Relaxed structures: I4/mcm Mo5Ge3(100) on I4/mcm Fe2B(001)

1 cell of Mo5Ge3(100) on 2 of Fe2B(001), with [001] along [010]; the film is strained by +3.4% and +2.6% in the plane and −1.6% along its normal. The learned potential PET-MAD placed the film on the substrate, for up to three pairs of terminations. DFT then relaxed up to 6 Å on each side of the interface, with the rest of the substrate held and the rest of the film rigid, and the same atoms of each slab alone.

The interface (24 B, 48 Fe, 18 Ge and 30 Mo atoms), relaxed in r2SCAN+rVV10:
120
Lattice="5.0809 0 0 0 10.1619 0 0 0 40.32" pbc="T T F"
B 0 0 6.546
B 2.541 2.541 6.546
B 0 5.081 6.546
B 2.541 7.621 6.546
Fe 3.389 0.849 7.602
Fe 0.849 1.692 7.602
Fe 4.232 3.389 7.602
Fe 1.692 4.232 7.602
Fe 3.389 5.93 7.602
Fe 0.849 6.773 7.602
Fe 4.232 8.47 7.602
Fe 1.692 9.313 7.602
B 0 0 8.659
B 2.541 2.541 8.659
B 0 5.081 8.659
B 2.541 7.621 8.659
Fe 1.692 0.849 9.715
Fe 4.232 1.692 9.715
Fe 0.849 3.389 9.715
Fe 3.389 4.232 9.715
Fe 1.692 5.93 9.715
Fe 4.232 6.773 9.715
Fe 0.849 8.47 9.715
Fe 3.389 9.313 9.715
B 0 0 10.771
B 2.541 2.541 10.771
B 0 5.081 10.771
B 2.541 7.621 10.771
Fe 3.389 0.849 11.828
Fe 0.849 1.692 11.828
Fe 4.232 3.389 11.828
Fe 1.692 4.232 11.828
Fe 3.389 5.93 11.828
Fe 0.849 6.773 11.828
Fe 4.232 8.47 11.828
Fe 1.692 9.313 11.828
B 0 0 12.884
B 2.541 2.541 12.884
B 0 5.081 12.884
B 2.541 7.621 12.884
Fe 0.853 3.369 13.935
Fe 3.385 4.209 13.941
Fe 1.706 5.922 13.925
Fe 4.244 6.782 13.926
Fe 0.844 8.494 13.941
Fe 3.392 9.335 13.935
Fe 1.683 0.852 13.962
Fe 4.227 1.689 13.961
B 0.002 0.023 15.05
B 2.546 2.524 15.043
B 0.005 5.069 14.953
B 2.545 7.632 14.963
Fe 3.374 5.896 15.99
Fe 0.83 6.801 15.99
Fe 4.184 8.519 16.045
Fe 3.385 0.859 16.113
Fe 0.858 1.687 16.112
Fe 4.255 3.381 16.063
Fe 1.643 4.183 16.05
Fe 1.713 9.321 16.061
B 5.071 0.037 17.079
B 2.534 2.498 17.107
B 5.043 5.066 17.149
B 2.502 7.639 17.13
Fe 1.791 5.775 17.873
Fe 4.326 6.938 17.866
Fe 3.432 4.044 18.195
Fe 0.89 8.654 18.186
Fe 1.638 0.852 18.32
Fe 4.228 1.683 18.289
Fe 0.928 3.401 18.306
Fe 3.465 9.325 18.302
Mo 4.958 5.533 19.647
Mo 2.416 7.2 19.65
Ge 2.336 4.519 20.258
Ge 4.869 8.223 20.257
Mo 2.35 9.237 21.14
Mo 4.899 3.513 21.156
Ge 1.093 1.291 21.608
Ge 3.634 1.294 21.682
Mo 1.114 6.369 21.94
Mo 3.653 6.375 21.94
Mo 2.361 3.613 22.633
Mo 4.911 9.131 22.631
Ge 4.91 4.64 23.498
Ge 2.371 8.111 23.493
Mo 2.354 0.549 24.059
Mo 4.92 2.037 24.064
Mo 2.367 5.577 24.502
Mo 4.912 7.173 24.5
Ge 2.373 3.002 25.049
Ge 4.908 9.746 25.049
Mo 4.912 4.024 25.968
Mo 2.369 8.725 25.969
Mo 1.101 1.294 26.691
Mo 3.64 1.291 26.691
Ge 1.099 6.375 26.694
Ge 3.64 6.376 26.691
Mo 2.37 4.021 27.415
Mo 4.912 8.729 27.414
Ge 4.908 3.002 28.333
Ge 2.372 9.745 28.333
Mo 4.909 5.558 28.912
Mo 2.374 7.193 28.911
Mo 4.912 0.559 29.337
Mo 2.368 2.028 29.332
Ge 2.371 4.667 29.845
Ge 4.914 8.088 29.846
Mo 4.909 3.621 30.828
Mo 2.372 9.135 30.83
Mo 1.103 6.377 31.488
Mo 3.642 6.379 31.49
Ge 1.1 1.294 31.691
Ge 3.64 1.299 31.693
Mo 2.37 3.658 32.145
Mo 4.911 9.096 32.147
Ge 4.916 4.543 33.255
Ge 2.372 8.208 33.256
Mo 2.371 5.652 33.717
Mo 4.912 7.099 33.717

The strained slab of I4/mcm Mo5Ge3(100) alone (18 Ge and 30 Mo atoms), relaxed in r2SCAN+rVV10:
48
Lattice="5.0809 0 0 0 10.1619 0 0 0 28" pbc="T T F"
Mo 4.64 5.639 7.026
Mo 2.1 7.289 7.026
Ge 2.1 4.658 7.377
Ge 4.64 8.269 7.378
Mo 4.64 3.74 8.593
Mo 2.1 9.187 8.593
Ge 0.829 1.383 8.978
Ge 3.37 1.383 8.982
Mo 0.83 6.463 9.185
Mo 3.37 6.464 9.186
Mo 2.099 3.746 9.89
Mo 4.641 9.182 9.89
Ge 4.641 4.789 10.857
Ge 2.1 8.138 10.857
Mo 2.098 0.639 11.389
Mo 4.642 2.126 11.39
Mo 2.099 5.639 11.8
Mo 4.641 7.289 11.799
Ge 2.103 3.091 12.358
Ge 4.638 9.835 12.358
Mo 4.641 4.113 13.277
Mo 2.099 8.814 13.278
Mo 0.83 1.383 14
Mo 3.369 1.38 14
Ge 0.829 6.464 14.003
Ge 3.37 6.465 14
Mo 2.1 4.11 14.724
Mo 4.642 8.818 14.723
Ge 4.638 3.091 15.642
Ge 2.102 9.834 15.642
Mo 4.638 5.647 16.221
Mo 2.103 7.282 16.22
Mo 4.642 0.648 16.645
Mo 2.098 2.117 16.641
Ge 2.1 4.756 17.154
Ge 4.644 8.177 17.155
Mo 4.639 3.71 18.137
Mo 2.102 9.224 18.139
Mo 0.833 6.465 18.797
Mo 3.372 6.468 18.798
Ge 0.829 1.383 19
Ge 3.37 1.388 19.002
Mo 2.1 3.747 19.454
Mo 4.641 9.185 19.456
Ge 4.646 4.632 20.564
Ge 2.102 8.297 20.565
Mo 2.101 5.741 21.026
Mo 4.641 7.188 21.026

The interface (24 B, 48 Fe, 18 Ge and 30 Mo atoms), relaxed in r2SCAN+rVV10:
120
Lattice="5.0809 0 0 0 10.1619 0 0 0 40.96" pbc="T T F"
B 0 0 6.712
B 0 5.081 6.712
Fe 3.389 0.849 7.768
Fe 0.849 1.692 7.768
Fe 4.232 3.389 7.768
Fe 1.692 4.232 7.768
Fe 3.389 5.93 7.768
Fe 0.849 6.773 7.768
Fe 4.232 8.47 7.768
Fe 1.692 9.313 7.768
B 0 0 8.825
B 2.541 2.541 8.825
B 0 5.081 8.825
B 2.541 7.621 8.825
Fe 1.692 0.849 9.881
Fe 4.232 1.692 9.881
Fe 0.849 3.389 9.881
Fe 3.389 4.232 9.881
Fe 1.692 5.93 9.881
Fe 4.232 6.773 9.881
Fe 0.849 8.47 9.881
Fe 3.389 9.313 9.881
B 0 0 10.937
B 2.541 2.541 10.937
B 0 5.081 10.937
B 2.541 7.621 10.937
Fe 3.389 0.849 11.994
Fe 0.849 1.692 11.994
Fe 4.232 3.389 11.994
Fe 1.692 4.232 11.994
Fe 3.389 5.93 11.994
Fe 0.849 6.773 11.994
Fe 4.232 8.47 11.994
Fe 1.692 9.313 11.994
B 0 0 13.05
B 2.541 2.541 13.05
B 0 5.081 13.05
B 2.541 7.621 13.05
Fe 1.679 0.83 14.113
Fe 4.235 1.675 14.11
Fe 0.834 3.392 14.097
Fe 3.391 4.242 14.09
Fe 1.689 5.919 14.09
Fe 4.246 6.769 14.097
Fe 0.845 8.486 14.11
Fe 3.401 9.331 14.112
B 2.53 2.528 15.078
B 2.55 7.633 15.077
B 0 -0.001 15.23
B 5.08 5.08 15.199
Fe 0.872 1.697 16.224
Fe 4.196 3.344 16.182
Fe 1.725 4.204 16.192
Fe 3.351 5.953 16.189
Fe 0.884 6.814 16.182
Fe 4.207 8.463 16.222
Fe 3.367 0.872 16.256
Fe 1.712 9.287 16.256
B 5.08 5.08 17.119
B 5.08 10.16 17.218
B 2.533 2.515 17.379
B 2.543 7.643 17.378
Fe 0.748 3.339 18.187
Fe 4.328 6.824 18.176
Fe 3.471 4.229 18.305
Fe 1.601 5.93 18.312
Fe 1.603 0.808 18.415
Fe 4.209 1.59 18.441
Fe 0.87 8.568 18.445
Fe 3.475 9.35 18.413
B 2.429 2.518 19.244
B 2.658 7.637 19.243
Mo 1.385 4.301 20.288
Mo 3.732 5.856 20.279
Ge 3.965 3.192 20.699
Ge 1.149 6.959 20.71
Mo 1.321 2.248 21.771
Mo 3.79 7.898 21.775
Ge 0.015 10.154 22.202
Ge 2.556 10.155 22.236
Mo 0.017 5.073 22.547
Mo 2.558 5.073 22.527
Mo 3.851 2.324 23.15
Mo 1.262 7.824 23.154
Ge 1.299 3.341 24.086
Ge 3.815 6.804 24.088
Mo 1.279 0.73 24.614
Mo 3.833 9.415 24.613
Mo 3.828 4.25 25.063
Mo 1.285 5.894 25.063
Ge 3.83 1.701 25.608
Ge 1.284 8.444 25.608
Mo 1.287 2.723 26.527
Mo 3.826 7.424 26.528
Mo 0.015 10.152 27.25
Mo 2.557 10.155 27.25
Ge 0.016 5.075 27.25
Ge 2.556 5.073 27.253
Mo 3.827 2.719 27.974
Mo 1.288 7.428 27.973
Ge 1.284 1.701 28.892
Ge 3.829 8.444 28.892
Mo 1.284 4.256 29.472
Mo 3.83 5.892 29.47
Mo 3.825 0.726 29.891
Mo 1.288 9.419 29.896
Ge 3.827 3.365 30.405
Ge 1.29 6.786 30.405
Mo 1.285 2.319 31.387
Mo 3.828 7.834 31.389
Mo 0.018 5.077 32.049
Mo 2.56 5.075 32.048
Ge 0.016 10.159 32.252
Ge 2.556 10.155 32.25
Mo 3.826 2.356 32.705
Mo 1.287 7.794 32.706
Ge 1.292 3.241 33.814
Ge 3.829 6.906 33.815
Mo 3.828 4.351 34.276
Mo 1.287 5.797 34.276

The interface (24 B, 48 Fe, 18 Ge and 30 Mo atoms), relaxed in r2SCAN+rVV10:
120
Lattice="5.0809 0 0 0 10.1619 0 0 0 40.32" pbc="T T F"
Fe 1.692 0.849 6.726
Fe 4.232 1.692 6.726
Fe 0.849 3.389 6.726
Fe 3.389 4.232 6.726
Fe 1.692 5.93 6.726
Fe 4.232 6.773 6.726
Fe 0.849 8.47 6.726
Fe 3.389 9.313 6.726
B 0 0 7.782
B 2.541 2.541 7.782
B 0 5.081 7.782
B 2.541 7.621 7.782
Fe 3.389 0.849 8.838
Fe 0.849 1.692 8.838
Fe 4.232 3.389 8.838
Fe 1.692 4.232 8.838
Fe 3.389 5.93 8.838
Fe 0.849 6.773 8.838
Fe 4.232 8.47 8.838
Fe 1.692 9.313 8.838
B 0 0 9.895
B 2.541 2.541 9.895
B 0 5.081 9.895
B 2.541 7.621 9.895
Fe 1.692 0.849 10.951
Fe 4.232 1.692 10.951
Fe 0.849 3.389 10.951
Fe 3.389 4.232 10.951
Fe 1.692 5.93 10.951
Fe 4.232 6.773 10.951
Fe 0.849 8.47 10.951
Fe 3.389 9.313 10.951
B 0 0 12.008
B 2.541 2.541 12.008
B 0 5.081 12.008
B 2.541 7.621 12.008
Fe 3.389 0.849 13.064
Fe 0.849 1.692 13.064
Fe 4.232 3.389 13.064
Fe 1.692 4.232 13.064
Fe 3.389 5.93 13.064
Fe 0.849 6.773 13.064
Fe 4.232 8.47 13.064
Fe 1.692 9.313 13.064
B 2.543 2.556 14.125
B 0 5.094 14.115
B 2.54 7.608 14.115
B 0.003 10.147 14.125
Fe 1.729 0.829 15.145
Fe 4.27 1.712 15.145
Fe 0.857 3.428 15.191
Fe 3.385 4.266 15.191
Fe 1.678 5.931 15.227
Fe 4.219 6.771 15.227
Fe 0.844 8.437 15.191
Fe 3.398 9.275 15.191
B 2.56 2.562 16.192
B 0.02 10.14 16.192
B 5.078 5.103 16.278
B 2.538 7.6 16.278
Fe 3.401 0.813 17.162
Fe 0.861 1.727 17.162
Fe 4.18 3.466 17.29
Fe 1.639 9.237 17.29
Fe 1.644 4.196 17.425
Fe 3.372 5.951 17.425
Fe 0.831 6.752 17.424
Fe 4.184 8.507 17.425
B 0.051 0.105 18.096
B 2.592 2.435 18.096
B 5.032 5.058 18.213
B 2.491 7.644 18.213
Mo 2.01 0.522 19.347
Mo 4.551 2.019 19.347
Ge 2.035 3.099 20.058
Ge 4.575 9.603 20.058
Mo 4.7 4.091 20.957
Mo 2.159 8.612 20.957
Ge 3.405 6.34 21.471
Ge 0.865 6.362 21.47
Mo 0.858 1.271 21.741
Mo 3.398 1.27 21.741
Mo 2.123 4.054 22.382
Mo 4.664 8.648 22.382
Ge 4.653 2.995 23.293
Ge 2.113 9.707 23.293
Mo 4.668 5.607 23.857
Mo 2.129 7.095 23.858
Mo 4.661 0.454 24.274
Mo 2.121 2.087 24.273
Ge 2.121 4.642 24.83
Ge 4.667 8.06 24.829
Mo 4.663 3.621 25.749
Mo 2.124 9.082 25.748
Ge 0.853 1.272 26.472
Ge 3.393 1.271 26.474
Mo 0.853 6.349 26.471
Mo 3.394 6.352 26.471
Mo 2.125 3.625 27.195
Mo 4.664 9.078 27.195
Ge 4.666 4.641 28.114
Ge 2.121 8.06 28.114
Mo 2.122 0.453 28.693
Mo 4.667 2.089 28.691
Mo 2.125 5.617 29.117
Mo 4.662 7.085 29.112
Ge 2.127 2.983 29.626
Ge 4.664 9.725 29.626
Mo 4.665 4.031 30.61
Mo 2.122 8.679 30.608
Mo 0.855 1.274 31.27
Mo 3.397 1.272 31.269
Ge 0.853 6.356 31.474
Ge 3.393 6.352 31.472
Mo 2.124 3.992 31.927
Mo 4.663 8.716 31.926
Ge 4.666 3.104 33.036
Ge 2.129 9.6 33.036
Mo 4.665 0.548 33.497
Mo 2.124 1.994 33.497
